Relaxed surfaces of Y3Ge5 (Fdd2)

Miller indices refer to the conventional cell with roughly a = 5.8 Å, b = 17.4 Å, c = 13.7 Å. A slab's termination, or an adsorbate's site, needn't be the most stable one. Unless it was free, the lattice is the bulk crystal's, which may come from another functional.

A (031) slab (40 Ge and 24 Y atoms), relaxed in r2SCAN with the first 24 atoms held:
64
Lattice="5.7698 0 0 0 22.3745 0 0 0 25.473" pbc="T T F"
Y 0.066 0.825 10.642
Y 4.261 12.013 10.642
Y 5.703 8.273 10.667
Y 4.394 19.46 10.667
Ge 2.897 9.306 11.013
Ge 1.431 20.493 11.013
Ge 2.873 1.795 11.139
Ge 1.454 12.982 11.139
Ge 0.331 5.988 12.492
Ge 3.997 17.175 12.492
Ge 4.327 10.081 12.981
Ge 0 21.268 12.981
Ge 4.658 2.018 13.064
Ge 5.439 13.205 13.064
Y 1.509 3.423 13.333
Y 2.951 7.162 13.308
Y 1.442 10.792 13.28
Y 2.818 14.61 13.333
Y 1.376 18.349 13.308
Y 2.885 21.979 13.28
Ge 4.315 4.456 13.678
Ge 0.012 15.643 13.678
Ge 5.758 8.132 13.804
Ge 4.339 19.319 13.804
Ge 0.05 8.272 7.416
Ge 4.277 19.459 7.416
Ge 0.243 0.692 7.508
Ge 4.084 11.88 7.508
Y 2.915 9.253 8.117
Y 1.413 20.44 8.117
Y 2.953 1.779 8.235
Ge 0.025 3.004 8.244
Y 1.361 5.716 8.163
Y 1.375 12.966 8.235
Ge 4.302 14.191 8.244
Y 2.966 16.903 8.163
Ge 4.259 6.521 8.356
Ge 0.069 17.708 8.356
Ge 0.131 10.43 8.613
Ge 4.196 21.617 8.613
Ge 1.51 3.698 10.302
Ge 2.818 14.885 10.302
Ge 2.718 6.911 10.412
Ge 1.609 18.098 10.412
Y 4.374 4.423 10.633
Y 5.723 15.61 10.633
Ge 1.245 1.203 15.303
Ge 3.082 12.39 15.303
Ge 2.926 4.895 15.818
Y 0.033 5.947 15.847
Ge 1.37 8.661 15.831
Ge 1.402 16.082 15.818
Y 4.294 17.134 15.847
Ge 2.958 19.849 15.831
Y 4.243 2.28 15.929
Y 4.284 9.764 15.937
Y 0.085 13.467 15.929
Y 0.044 20.951 15.937
Ge 1.245 3.267 16.681
Ge 1.395 10.92 16.656
Ge 3.083 14.454 16.681
Ge 2.933 22.107 16.656
Ge 3.076 7.121 16.754
Ge 1.251 18.308 16.754

A (021) slab (30 Ge and 18 Y atoms), relaxed in r2SCAN with the first 20 atoms held:
48
Lattice="5.7698 0 0 -2.8849 16.2577 0 0 0 26.2193" pbc="T T F"
Y 0 2.365 11.05
Ge -1.431 15.912 11.131
Ge 1.773 4.781 11.232
Ge 3.216 8.791 11.319
Y 4.394 6.123 11.727
Ge 1.431 7.085 12.238
Y 0.066 9.816 12.316
Ge 1.442 12.748 12.473
Y -1.442 13.4 12.884
Ge 2.873 10.691 12.965
Ge 2.554 15.817 13.066
Ge 3.997 3.569 13.153
Y 2.818 0.901 13.562
Ge 0.012 1.863 14.072
Y 1.376 4.594 14.15
Ge 0 7.526 14.307
Y 2.885 8.179 14.719
Ge 4.339 5.469 14.799
Ge -1.112 10.595 14.901
Ge 0.331 14.605 14.987
Ge 0.024 2.918 7.773
Y 1.39 0.413 8.306
Ge 4.212 1.085 8.519
Y 2.923 3.953 8.666
Ge 4.207 6.837 8.788
Ge -0.02 4.934 9.187
Y 1.355 7.559 9.333
Ge -0.422 9.94 9.31
Ge -1.553 14.002 9.506
Y 2.887 11.365 10.026
Ge 0.121 12.248 10.185
Y 1.415 15.006 10.467
Ge 2.915 1.763 10.664
Y 1.542 11.945 15.405
Ge -1.461 12.926 15.832
Y 2.888 15.631 16.016
Ge 1.274 2.25 16.197
Y 4.2 2.936 16.495
Ge 2.753 0.281 16.643
Ge 2.812 5.619 16.877
Ge 1.347 9.456 17.015
Y 0.053 6.873 17.111
Y -1.407 10.477 17.775
Ge 3.111 7.808 17.907
Ge 3.108 13.225 18.074
Y 0.205 14.079 18.149
Ge 4.291 0.654 18.436
Ge 1.425 11.415 18.557
